Relaxed structures from a DFT study of a Ge dangling bond (backed by three Ge) near the interface of GeO2 on Ge(001)

They can include metastable forms and reference structures, such as a clean host or a free molecule. Learned potentials proposed many of the starting structures, and made any amorphous part.

A reaction's end (FGe124H7O63), relaxed in r2SCAN:
195
Lattice="11.3532 0 0 0 11.3532 0 0.4811 -0.3806 28.5721" pbc="T T T"
O 4.985 4.819 0.109
H 4.328 9.289 0.057
O 5.777 0.555 0.573
O 3.136 2.815 0.824
O 8.557 8.222 0.783
H 11.128 5.422 1.02
Ge 7.193 1.36 1.307
Ge 2.015 7.429 1.274
Ge 9.741 9.467 1.304
Ge 1.952 1.637 1.456
Ge 4.256 4.018 1.513
Ge 10.162 4.353 1.525
Ge 3.843 9.165 1.483
Ge 7.431 7.105 1.653
Ge 0.174 8.388 2.646
Ge 8.581 11.181 2.646
Ge 2.92 5.627 2.743
Ge 3.035 11.169 2.716
Ge 0.154 2.742 2.755
Ge 5.893 2.778 2.826
Ge 5.712 8.347 2.852
Ge 8.719 5.588 3.021
Ge 10.043 1.256 4.087
Ge 1.496 9.869 4.147
Ge 4.469 1.249 4.162
Ge 1.525 4.192 4.191
Ge 7.162 9.852 4.167
Ge 7.233 4.163 4.311
Ge 4.37 6.902 4.272
Ge 10.193 7.041 4.261
Ge 2.994 2.719 5.531
Ge 8.678 2.683 5.598
Ge 2.933 8.414 5.578
Ge 8.651 8.451 5.566
Ge 11.437 11.248 5.587
Ge 5.785 5.539 5.708
Ge 0.173 5.577 5.683
Ge 5.83 11.245 5.66
Ge 1.538 1.327 6.966
Ge 10.07 4.133 7.028
Ge 7.241 7.022 7.008
Ge 4.37 9.816 7.016
Ge 10.037 9.842 7.042
Ge 7.257 1.302 7.057
Ge 4.365 4.099 7.063
Ge 1.578 6.999 7.072
Ge 2.944 -0.099 8.394
Ge 0.148 2.728 8.438
Ge 8.635 5.576 8.409
Ge 5.809 8.413 8.441
Ge 11.466 8.405 8.444
Ge 8.65 -0.102 8.494
Ge 5.811 2.703 8.457
Ge 2.978 5.559 8.483
Ge 4.35 1.3 9.845
Ge 7.226 4.164 9.83
Ge 1.554 9.828 9.83
Ge 10.097 1.317 9.886
Ge 1.537 4.141 9.892
Ge 4.417 6.983 9.882
Ge 10.038 6.978 9.857
Ge 7.204 9.834 9.891
Ge 8.667 2.787 11.244
Ge 5.737 -0.108 11.276
Ge 11.522 -0.132 11.278
Ge 2.966 2.715 11.304
Ge 5.81 5.53 11.286
Ge 11.455 5.569 11.282
Ge 2.98 8.431 11.26
Ge 8.628 8.397 11.289
Ge 7.16 1.401 12.575
Ge 1.546 7.008 12.647
Ge 1.583 1.254 12.734
Ge 4.362 4.154 12.734
Ge 10.06 4.163 12.741
Ge 7.205 6.956 12.694
Ge 10.093 9.812 12.681
Ge 4.341 9.845 12.755
Ge 8.576 -0.042 13.88
Ge 5.798 2.735 14.137
Ge 11.505 2.678 14.091
Ge 2.906 5.591 14.103
Ge 5.737 8.346 14.087
Ge 11.549 8.397 14.137
Ge 8.655 5.625 14.156
Ge 2.971 -0.106 14.289
Ge 7.283 9.794 15.257
Ge 9.986 1.249 15.388
Ge 1.579 4.078 15.509
Ge 7.181 4.222 15.532
Ge 10.165 6.963 15.586
Ge 4.223 7.057 15.585
Ge 4.523 1.26 15.679
Ge 1.517 9.799 15.738
Ge 9.137 8.948 16.572
Ge 8.822 2.912 16.748
Ge 10.845 10.791 16.745
Ge 3.313 3.026 16.935
Ge 11.303 5.227 16.913
Ge 5.582 5.533 16.877
Ge 6.023 11.044 16.856
O 9.97 4.118 17.292
Ge 2.917 8.41 17.275
O 4.399 4.337 17.435
H 7.077 0.395 17.699
O 6.23 6.489 18.235
O 8.364 8.865 18.182
O 8.177 2.321 18.337
H 0.504 5.544 18.283
O 10.755 0.202 18.372
O 2.494 2.555 18.438
Ge 4.684 9.713 18.402
H 6.599 2.149 18.531
O 2.053 7.389 18.527
F 5.685 2.103 18.842
O 10.631 7.495 19.294
O 3.944 11.077 19.254
O 1.093 9.709 19.566
Ge 0.922 7.977 19.745
Ge 9.179 8.434 19.666
O 5.493 8.791 19.692
O 7.154 4.343 19.835
Ge 6.33 7.261 19.811
Ge 8.422 3.133 19.892
Ge 11.11 10.795 19.901
O 10.039 3.725 20.021
Ge 2.814 3.031 20.089
O 4.081 4.221 20.153
O 7.952 7.508 20.467
O 9.745 9.862 20.52
O 1.431 3.887 20.716
Ge 5.668 4.488 20.785
Ge 4.088 0.233 20.905
O 11.662 0.665 20.986
O 3.096 1.645 21.1
O 5.649 6.219 21.066
O 8.12 1.969 21.156
Ge 11.171 3.852 21.348
O 5.737 0.558 21.407
O 1.192 7.593 21.43
O 3.517 10.276 21.903
Ge 6.642 1.879 22.096
O 10.865 5.396 22.064
O 5.89 3.46 22.178
O 10.807 2.702 22.599
O 5.694 8.468 22.59
Ge 11.344 1.044 22.666
Ge 0.392 6.728 22.743
O 10.133 -0.048 23.228
Ge 4.421 9.54 23.193
O 10.409 7.553 23.569
O 1.38 0.956 23.721
O 7.054 1.518 23.739
O 3.45 2.877 23.681
O 7.682 6.415 23.687
Ge 6.099 7.192 23.748
O 1.682 6.278 23.842
O 4.649 6.162 23.931
H 3.94 3.601 24.091
O 3.213 8.653 24.095
O 5.027 10.845 24.193
Ge 3.163 6.959 24.517
Ge 6.588 0.102 24.642
Ge 2.135 2.249 24.631
Ge 9.219 6.718 24.584
O 7.944 10.345 24.589
Ge 9.545 -0.295 24.866
O 0.99 3.542 24.885
O 10.043 5.246 25.073
O 6.017 8.227 25.177
O 10.469 9.758 25.557
H 9.528 0.97 25.699
Ge 11.226 4.311 25.968
O 8.724 7.608 26.022
O 2.799 1.553 26.089
O 3.062 6.7 26.248
O 6.461 0.67 26.295
Ge 7.082 8 26.526
O 1.689 10.202 26.463
O 10.362 3.009 26.779
O 11.8 7.733 26.911
Ge 11.522 9.45 26.887
Ge 2.657 0.145 27.092
O 0.836 5.108 27.205
O 6.372 6.599 27.285
Ge 1.727 6.626 27.41
O 4.204 10.757 27.441
O 6.91 9.443 27.501
Ge 5.943 10.927 27.542
O 8.098 4.345 27.646
Ge 9.341 3.223 28.202
Ge 6.929 5.402 28.438
O 10.794 9.919 28.414
O 1.775 0.599 28.534
O 8.594 1.648 28.516

A reaction's end (FGe124H7O63), relaxed in r2SCAN:
195
Lattice="11.3532 0 0 0 11.3532 0 0.4811 -0.3806 28.5721" pbc="T T T"
O 4.981 4.831 0.1
H 4.329 9.258 0.055
O 5.768 0.558 0.608
O 3.145 2.812 0.815
O 8.56 8.211 0.782
H 11.125 5.412 1.009
Ge 7.202 1.357 1.316
Ge 2.013 7.425 1.287
Ge 9.744 9.456 1.307
Ge 1.952 1.636 1.433
Ge 4.263 4.017 1.502
Ge 10.163 4.345 1.529
Ge 3.845 9.151 1.483
Ge 7.433 7.094 1.653
Ge 8.587 11.171 2.646
Ge 0.162 2.733 2.749
Ge 2.924 5.617 2.741
Ge 0.175 8.382 2.653
Ge 3.034 11.163 2.696
Ge 5.9 2.78 2.823
Ge 5.716 8.337 2.852
Ge 8.723 5.58 3.023
Ge 4.471 1.242 4.144
Ge 10.052 1.245 4.083
Ge 1.503 9.864 4.142
Ge 1.533 4.179 4.185
Ge 7.168 9.841 4.163
Ge 7.241 4.154 4.314
Ge 4.377 6.889 4.271
Ge 10.198 7.03 4.261
Ge 3.001 2.705 5.522
Ge 8.687 2.669 5.596
Ge 2.939 8.403 5.572
Ge 8.656 8.439 5.561
Ge 5.829 11.237 5.644
Ge 11.445 11.236 5.584
Ge 5.791 5.527 5.708
Ge 0.18 5.563 5.675
Ge 1.549 1.314 6.958
Ge 7.258 1.286 7.047
Ge 10.082 4.12 7.022
Ge 7.252 7.007 7.003
Ge 4.38 9.804 7.005
Ge 10.044 9.825 7.036
Ge 4.372 4.079 7.057
Ge 1.584 6.983 7.065
Ge 2.956 -0.111 8.384
Ge 0.158 2.712 8.427
Ge 8.647 5.562 8.403
Ge 5.819 8.398 8.429
Ge 11.471 8.385 8.437
Ge 5.822 2.688 8.454
Ge 2.983 5.538 8.471
Ge 8.646 11.227 8.48
Ge 4.368 1.276 9.841
Ge 7.24 4.152 9.825
Ge 1.564 9.812 9.81
Ge 10.089 1.302 9.855
Ge 1.552 4.116 9.886
Ge 4.428 6.963 9.859
Ge 10.048 6.958 9.859
Ge 7.215 9.802 9.891
Ge 11.507 -0.148 11.232
Ge 8.675 2.765 11.235
Ge 2.992 8.408 11.231
Ge 5.75 -0.14 11.274
Ge 2.99 2.696 11.299
Ge 5.823 5.526 11.273
Ge 11.463 5.537 11.275
Ge 8.635 8.366 11.303
Ge 7.175 1.371 12.567
Ge 1.566 6.983 12.613
Ge 1.557 1.234 12.677
Ge 4.404 4.139 12.724
Ge 10.067 4.133 12.74
Ge 7.211 6.921 12.722
Ge 4.349 9.802 12.741
Ge 10.108 9.803 12.665
Ge 8.617 -0.037 13.884
Ge 5.827 2.704 14.133
Ge 11.529 2.657 14.078
Ge 2.945 5.589 14.07
Ge 5.748 8.328 14.119
Ge 11.562 8.365 14.089
Ge 2.898 -0.169 14.202
Ge 8.639 5.547 14.179
Ge 7.321 9.802 15.26
Ge 10.039 1.233 15.404
Ge 4.387 1.25 15.534
Ge 1.599 4.1 15.462
Ge 10.166 6.947 15.516
Ge 7.244 4.092 15.613
Ge 4.257 6.993 15.616
Ge 1.532 9.723 15.715
Ge 9.162 8.906 16.559
Ge 10.876 10.727 16.71
Ge 5.867 11.058 16.703
Ge 8.947 2.844 16.875
Ge 3.293 3.015 16.893
Ge 11.35 5.276 16.851
Ge 5.62 5.422 16.873
O 10.043 4.169 17.262
Ge 2.951 8.372 17.299
F 6.839 0.957 17.468
O 4.461 4.217 17.502
H 0.612 5.647 18.178
O 6.351 6.423 18.159
O 8.44 8.73 18.177
O 10.808 0.089 18.345
O 2.502 2.437 18.37
Ge 4.704 9.722 18.414
O 8.723 2.195 18.501
O 2.136 7.379 18.605
O 4.049 -0.226 19.267
H 7.542 -0.191 19.368
O 10.721 7.414 19.371
O 6.747 3.898 19.567
O 5.531 8.738 19.641
Ge 6.366 7.203 19.729
Ge 9.235 8.324 19.676
O 1.147 9.689 19.652
Ge 0.996 7.954 19.822
Ge 8.282 3.087 19.913
Ge 11.107 10.731 19.901
H 7.235 10.795 19.934
Ge 2.598 2.957 20.035
O 3.84 4.159 20.26
O 9.599 4.16 20.306
O 1.101 3.762 20.41
O 7.968 7.418 20.447
O 9.78 9.757 20.533
Ge 5.495 4.415 20.706
Ge 4 0.261 20.935
O 11.539 0.673 20.948
O 5.613 6.144 20.914
O 2.858 1.568 21.058
O 8.055 2.003 21.265
Ge 10.986 3.921 21.337
O 5.597 0.752 21.435
O 1.294 7.583 21.506
O 3.535 10.238 21.891
Ge 6.568 1.988 22.182
O 5.851 3.588 22.208
O 10.986 5.399 22.215
Ge 11.266 1.062 22.627
O 10.728 2.715 22.563
O 5.722 8.441 22.596
Ge 0.486 6.754 22.835
O 10.071 -0.03 23.224
Ge 4.455 9.528 23.19
O 3.403 2.827 23.604
O 10.496 7.584 23.649
O 1.305 0.949 23.683
O 7.748 6.462 23.723
O 6.962 1.606 23.822
Ge 6.159 7.216 23.799
O 1.758 6.285 23.943
H 3.906 3.553 23.994
O 4.719 6.18 24.002
O 3.26 8.662 24.125
O 5.037 10.858 24.166
Ge 2.102 2.216 24.589
Ge 9.28 6.752 24.634
Ge 3.238 6.98 24.594
O 7.93 10.404 24.626
Ge 6.565 0.143 24.681
Ge 9.542 -0.254 24.882
O 0.983 3.522 24.878
O 10.055 5.263 25.141
O 6.071 8.279 25.202
O 10.474 9.798 25.561
H 9.553 1.013 25.71
O 2.808 1.5 26.019
Ge 11.255 4.307 25.987
O 8.769 7.65 26.065
O 6.419 0.682 26.338
O 3.124 6.761 26.328
O 1.704 10.162 26.48
Ge 7.123 8.024 26.561
O 10.39 3.009 26.802
O 11.798 7.716 26.899
Ge 11.519 9.437 26.884
Ge 2.653 0.133 27.077
O 0.905 5.094 27.198
O 6.406 6.602 27.272
Ge 1.742 6.638 27.43
O 6.926 9.456 27.549
O 4.192 10.75 27.476
O 8.097 4.325 27.648
Ge 5.931 10.924 27.581
Ge 9.344 3.212 28.209
Ge 6.937 5.397 28.433
O 10.802 9.903 28.417
O 1.764 0.638 28.498
O 8.6 1.633 28.515

A reaction's end (FGe124H7O63), relaxed in r2SCAN:
195
Lattice="11.3532 0 0 0 11.3532 0 0.4811 -0.3806 28.5721" pbc="T T T"
O 5.01 4.824 0.106
H 4.357 9.272 0.057
O 5.791 0.558 0.592
O 3.165 2.822 0.819
O 8.58 8.225 0.784
H 11.149 5.419 1.014
Ge 7.216 1.363 1.311
Ge 2.033 7.431 1.281
Ge 9.764 9.468 1.309
Ge 1.972 1.646 1.438
Ge 4.285 4.023 1.511
Ge 10.185 4.351 1.527
Ge 3.867 9.162 1.483
Ge 7.455 7.107 1.657
Ge 8.608 11.185 2.647
Ge 2.947 5.629 2.744
Ge 0.198 8.392 2.652
Ge 3.057 11.173 2.7
Ge 0.184 2.744 2.755
Ge 5.921 2.784 2.828
Ge 5.738 8.35 2.856
Ge 8.747 5.59 3.022
Ge 10.075 1.257 4.087
Ge 1.527 9.874 4.145
Ge 4.493 1.25 4.153
Ge 1.556 4.193 4.192
Ge 7.191 9.855 4.168
Ge 7.265 4.163 4.314
Ge 4.4 6.902 4.275
Ge 10.222 7.04 4.263
Ge 3.027 2.72 5.53
Ge 8.713 2.684 5.6
Ge 2.965 8.417 5.578
Ge 8.682 8.453 5.566
Ge 0.118 11.249 5.588
Ge 5.818 5.54 5.71
Ge 0.206 5.579 5.683
Ge 5.857 11.251 5.655
Ge 1.575 1.328 6.965
Ge 10.108 4.133 7.03
Ge 7.277 7.022 7.008
Ge 4.406 9.817 7.014
Ge 10.072 9.84 7.042
Ge 7.289 1.304 7.056
Ge 4.401 4.096 7.065
Ge 1.611 7 7.072
Ge 2.983 -0.095 8.395
Ge 0.187 2.727 8.437
Ge 8.676 5.577 8.41
Ge 0.149 8.405 8.447
Ge 5.846 8.414 8.438
Ge 8.681 -0.106 8.49
Ge 5.852 2.707 8.462
Ge 3.014 5.559 8.48
Ge 4.398 1.295 9.848
Ge 7.268 4.173 9.837
Ge 1.593 9.831 9.828
Ge 10.129 1.316 9.876
Ge 1.582 4.136 9.891
Ge 4.455 6.984 9.876
Ge 10.079 6.975 9.862
Ge 7.243 9.826 9.893
Ge 8.707 2.784 11.242
Ge 0.198 -0.13 11.267
Ge 5.779 -0.12 11.283
Ge 3.022 2.718 11.303
Ge 5.854 5.548 11.291
Ge 11.499 5.562 11.281
Ge 3.025 8.435 11.254
Ge 8.667 8.391 11.297
Ge 7.208 1.39 12.572
Ge 1.597 7.005 12.633
Ge 1.623 1.253 12.708
Ge 4.429 4.156 12.737
Ge 10.105 4.154 12.74
Ge 7.239 6.968 12.722
Ge 10.135 9.809 12.679
Ge 4.385 9.831 12.768
Ge 8.633 -0.036 13.887
Ge 5.856 2.719 14.139
Ge 11.573 2.68 14.08
Ge 2.976 5.609 14.09
Ge 0.238 8.381 14.117
Ge 5.788 8.364 14.145
Ge 8.68 5.596 14.154
Ge 2.98 -0.12 14.263
Ge 7.32 9.857 15.309
Ge 10.07 1.244 15.377
Ge 1.63 4.118 15.485
Ge 10.185 6.957 15.549
Ge 4.509 1.262 15.631
Ge 7.263 4.162 15.567
Ge 4.281 7.032 15.629
Ge 1.558 9.768 15.724
Ge 9.172 8.931 16.566
Ge 10.889 10.753 16.724
Ge 8.963 2.89 16.787
Ge 6.039 -0.197 16.872
Ge 3.341 3.041 16.911
Ge 11.361 5.266 16.886
Ge 5.645 5.458 16.884
Ge 2.978 8.432 17.293
O 10.12 4.088 17.353
O 4.485 4.264 17.539
H 6.93 0.722 17.692
H 0.616 5.65 18.213
O 6.441 6.393 18.178
O 8.431 8.77 18.176
O 8.482 2.153 18.337
O 10.797 0.122 18.36
O 2.526 2.467 18.379
Ge 4.745 9.759 18.4
O 2.131 7.434 18.576
O 4.007 -0.236 19.271
O 10.709 7.485 19.327
O 6.677 3.847 19.548
O 5.451 8.685 19.626
Ge 6.376 7.213 19.729
Ge 9.219 8.386 19.681
O 1.167 9.735 19.68
Ge 8.198 3.002 19.821
Ge 0.988 7.995 19.796
F 7.377 10.848 19.799
Ge 11.115 10.761 19.913
Ge 2.568 2.951 20.053
H 7.617 0.255 20.305
O 9.534 4.011 20.273
O 1.058 3.742 20.407
O 3.81 4.14 20.359
O 7.967 7.461 20.458
O 9.815 9.775 20.573
Ge 5.481 4.414 20.717
Ge 3.916 0.23 20.936
O 5.634 6.135 20.913
O 11.478 0.726 20.959
O 2.776 1.539 21.056
O 7.916 1.792 21.081
Ge 10.933 3.888 21.317
O 5.481 0.754 21.494
O 1.271 7.574 21.472
O 3.47 10.212 21.906
O 10.901 5.42 22.101
Ge 6.52 1.955 22.173
O 5.937 3.599 22.208
O 10.674 2.729 22.59
O 5.685 8.424 22.584
Ge 11.238 1.08 22.651
Ge 0.44 6.734 22.777
O 10.047 -0.015 23.247
Ge 4.419 9.505 23.186
O 3.41 2.831 23.599
O 10.462 7.566 23.608
O 1.29 0.966 23.687
O 7.715 6.435 23.7
O 7.002 1.548 23.778
Ge 6.124 7.188 23.775
O 1.716 6.253 23.881
H 3.885 3.583 23.976
O 4.681 6.148 23.959
O 3.23 8.633 24.124
O 5.022 10.829 24.164
Ge 2.105 2.228 24.587
Ge 9.252 6.734 24.6
Ge 3.194 6.94 24.551
O 7.921 10.361 24.627
Ge 6.559 0.105 24.662
Ge 9.524 -0.28 24.902
O 0.995 3.542 24.873
O 10.05 5.251 25.094
O 6.037 8.24 25.186
O 10.479 9.779 25.556
H 9.509 0.973 25.75
O 2.814 1.512 26.014
Ge 11.243 4.311 25.97
O 8.749 7.633 26.032
O 6.415 0.679 26.309
O 3.095 6.698 26.283
Ge 7.106 8.014 26.537
O 1.703 10.187 26.471
O 10.383 3.007 26.78
O 0.46 7.725 26.896
Ge 11.53 9.443 26.883
Ge 2.659 0.149 27.079
O 0.863 5.101 27.202
O 6.401 6.606 27.285
Ge 1.74 6.626 27.421
O 6.923 9.457 27.51
O 4.196 10.763 27.476
O 8.125 4.35 27.647
Ge 5.937 10.93 27.567
Ge 9.361 3.221 28.205
Ge 6.955 5.407 28.44
O 10.815 9.913 28.414
O 1.777 0.655 28.502
O 8.605 1.648 28.509

A reaction's end (FGe124H7O63), relaxed in r2SCAN:
195
Lattice="11.3532 0 0 0 11.3532 0 0.4811 -0.3806 28.5721" pbc="T T T"
O 4.988 4.828 0.102
H 4.326 9.273 0.052
O 5.769 0.576 0.594
O 3.148 2.816 0.816
O 8.565 8.215 0.783
H 11.13 5.418 1.012
Ge 7.203 1.363 1.313
Ge 2.017 7.428 1.288
Ge 9.748 9.46 1.31
Ge 1.957 1.639 1.436
Ge 4.267 4.019 1.504
Ge 10.167 4.35 1.528
Ge 3.848 9.157 1.481
Ge 7.439 7.097 1.654
Ge 8.588 11.175 2.644
Ge 0.165 2.736 2.748
Ge 2.928 5.621 2.741
Ge 0.18 8.385 2.655
Ge 3.039 11.167 2.7
Ge 5.904 2.783 2.825
Ge 5.719 8.34 2.848
Ge 8.729 5.584 3.024
Ge 4.477 1.244 4.148
Ge 10.055 1.249 4.081
Ge 1.508 9.868 4.144
Ge 1.537 4.183 4.184
Ge 7.171 9.843 4.161
Ge 7.245 4.158 4.314
Ge 4.381 6.894 4.269
Ge 10.203 7.033 4.263
Ge 3.005 2.709 5.522
Ge 8.692 2.673 5.595
Ge 2.944 8.406 5.572
Ge 8.66 8.443 5.561
Ge 0.095 11.241 5.583
Ge 5.837 11.237 5.646
Ge 5.795 5.532 5.707
Ge 0.186 5.566 5.676
Ge 1.553 1.318 6.957
Ge 7.268 1.286 7.046
Ge 10.087 4.123 7.022
Ge 7.255 7.012 7.002
Ge 4.384 9.806 7.006
Ge 10.049 9.83 7.035
Ge 4.377 4.083 7.056
Ge 1.59 6.985 7.065
Ge 2.959 -0.109 8.382
Ge 0.164 2.716 8.429
Ge 5.826 2.685 8.446
Ge 8.651 5.564 8.399
Ge 5.824 8.402 8.431
Ge 11.476 8.389 8.434
Ge 2.99 5.542 8.473
Ge 8.659 11.233 8.486
Ge 4.369 1.28 9.837
Ge 7.246 4.144 9.813
Ge 1.567 9.815 9.809
Ge 10.106 1.305 9.867
Ge 1.557 4.121 9.888
Ge 4.434 6.966 9.863
Ge 10.051 6.962 9.852
Ge 7.219 9.812 9.889
Ge 11.53 -0.144 11.249
Ge 8.681 2.768 11.234
Ge 2.994 8.414 11.232
Ge 5.752 -0.13 11.272
Ge 2.994 2.696 11.3
Ge 5.83 5.51 11.26
Ge 11.465 5.544 11.272
Ge 8.64 8.374 11.293
Ge 7.175 1.382 12.567
Ge 1.564 6.991 12.614
Ge 1.592 1.23 12.707
Ge 4.406 4.137 12.722
Ge 10.076 4.136 12.737
Ge 7.222 6.907 12.69
Ge 4.352 9.811 12.74
Ge 10.111 9.808 12.663
Ge 8.603 -0.044 13.877
Ge 5.838 2.721 14.143
Ge 11.528 2.65 14.075
Ge 2.939 5.583 14.059
Ge 5.736 8.291 14.069
Ge 11.569 8.382 14.093
Ge 8.66 5.572 14.168
Ge 2.96 -0.148 14.257
Ge 7.309 9.741 15.2
Ge 10.015 1.241 15.392
Ge 1.602 4.092 15.453
Ge 10.18 6.962 15.528
Ge 4.479 1.262 15.622
Ge 7.242 4.148 15.598
Ge 4.236 7.004 15.596
Ge 1.524 9.75 15.722
Ge 9.147 8.918 16.556
Ge 10.856 10.752 16.713
Ge 5.931 10.95 16.734
Ge 8.937 2.884 16.837
Ge 11.366 5.279 16.849
Ge 3.292 3.028 16.906
Ge 5.603 5.466 16.875
O 10.068 4.163 17.26
Ge 2.912 8.364 17.295
O 4.443 4.259 17.489
F 7.179 0.432 17.633
H 0.617 5.641 18.185
O 6.248 6.492 18.184
O 8.389 8.738 18.159
O 10.82 0.147 18.334
O 8.6 2.261 18.444
O 2.461 2.506 18.383
Ge 4.668 9.68 18.415
O 2.089 7.385 18.605
H 5.514 2.345 18.678
H 5.287 1.648 18.804
O 3.991 11.087 19.253
O 10.673 7.446 19.373
O 6.833 4.074 19.626
Ge 9.191 8.365 19.664
O 5.518 8.777 19.685
O 1.101 9.701 19.659
Ge 6.333 7.23 19.773
Ge 0.952 7.967 19.821
Ge 8.306 3.137 19.899
Ge 11.079 10.768 19.888
Ge 2.638 2.982 20.056
O 3.891 4.181 20.236
O 9.695 4.119 20.256
O 1.181 3.803 20.529
O 7.948 7.444 20.456
O 9.707 9.831 20.482
Ge 5.521 4.454 20.749
Ge 4.012 0.239 20.919
O 11.542 0.692 20.948
O 5.6 6.183 20.985
O 2.913 1.58 21.055
O 8.057 2.008 21.207
O 5.636 0.687 21.387
Ge 11.017 3.916 21.372
O 1.259 7.579 21.499
O 3.521 10.241 21.897
Ge 6.58 1.946 22.137
O 5.846 3.54 22.203
O 10.948 5.398 22.246
Ge 11.266 1.06 22.633
O 10.708 2.707 22.583
O 5.721 8.454 22.605
Ge 0.465 6.756 22.839
O 10.086 -0.053 23.222
Ge 4.446 9.533 23.193
O 3.402 2.841 23.61
O 1.312 0.957 23.68
O 7.738 6.463 23.728
O 10.482 7.594 23.657
O 6.993 1.567 23.774
Ge 6.15 7.22 23.8
O 1.747 6.292 23.938
H 3.92 3.548 24.014
O 4.71 6.182 23.997
O 3.253 8.665 24.128
O 5.033 10.864 24.164
Ge 2.1 2.227 24.59
Ge 9.269 6.755 24.639
Ge 3.229 6.981 24.59
O 7.934 10.382 24.623
Ge 6.574 0.13 24.663
Ge 9.543 -0.268 24.878
O 0.977 3.532 24.872
O 10.047 5.269 25.15
O 6.058 8.278 25.208
O 10.474 9.793 25.571
H 9.545 1.007 25.695
O 2.799 1.516 26.026
Ge 11.252 4.313 25.986
O 8.759 7.651 26.07
O 6.433 0.686 26.317
O 3.121 6.757 26.324
O 1.706 10.171 26.477
Ge 7.114 8.029 26.565
O 10.391 3.011 26.799
O 11.802 7.721 26.906
Ge 11.526 9.442 26.89
Ge 2.655 0.142 27.076
O 0.902 5.096 27.199
O 6.399 6.61 27.285
Ge 1.743 6.637 27.432
O 6.923 9.465 27.546
O 4.198 10.763 27.461
O 8.101 4.333 27.645
Ge 5.936 10.939 27.568
Ge 9.348 3.218 28.207
Ge 6.94 5.4 28.435
O 10.811 9.909 28.424
O 1.77 0.636 28.503
O 8.604 1.64 28.515
